Relaxed structures from a DFT study of a free-standing (110) film of 8 cation layers cut from monoclinic (P21/c) ZrO2; in-plane lattice relaxed, with areas as cut, bare

They can include metastable forms, forms that only their symmetry keeps from distorting, and reference structures, such as a clean host or a free molecule. Many lattices were held, and may come from another functional. Learned potentials proposed many of the starting structures, and made any amorphous part.

A film (32 O and 16 Zr atoms), relaxed in r2SCAN+rVV10 with the lattice free:
48
Lattice="5.3891 -0.0029 0 -0.8334 7.1706 0 0 0 27" pbc="T T F"
O 0.563 1.939 7.039
O 3.401 1.988 7.006
O 2.369 6.094 7.183
O -0.386 5.657 7.264
Zr 4.74 3.597 7.381
Zr 4.682 0.265 7.499
Zr 2.05 2.108 8.604
O 0.937 3.85 8.632
Zr 1.236 5.887 8.774
O 3.621 3.573 8.976
O 0.776 0.387 9.073
O 3.487 0.481 9.184
O -0.309 5.426 10.636
O 2.39 5.492 10.572
O 2.148 2.441 10.735
Zr 3.878 7.154 10.883
Zr 3.807 3.767 11.058
O 4.858 2.032 11.16
O 0.996 0.233 12.177
Zr 1.162 5.651 12.323
Zr 1.136 2.26 12.491
O 2.864 6.953 12.615
O 2.587 3.946 12.785
O -0.11 3.984 12.766
O 2.392 1.815 14.216
O 5.089 1.776 14.235
O 1.281 5.978 14.386
Zr 3.843 3.5 14.51
Zr 3.816 0.109 14.677
O 3.982 5.527 14.824
O 0.12 3.728 15.841
Zr 1.171 1.994 15.943
Zr 0.266 5.778 16.117
O 2.83 3.319 16.266
O 2.587 0.268 16.429
O 5.286 0.334 16.364
O 1.489 5.278 17.816
O 4.2 5.373 17.928
O 1.357 2.185 18.025
Zr 2.906 7.043 18.227
O 4.041 1.91 18.367
Zr 2.926 3.651 18.397
Zr 0.293 5.493 19.501
Zr 0.236 2.161 19.619
O 5.36 0.101 19.738
O 1.771 6.837 19.817
O 1.574 3.772 19.994
O 4.413 3.819 19.962
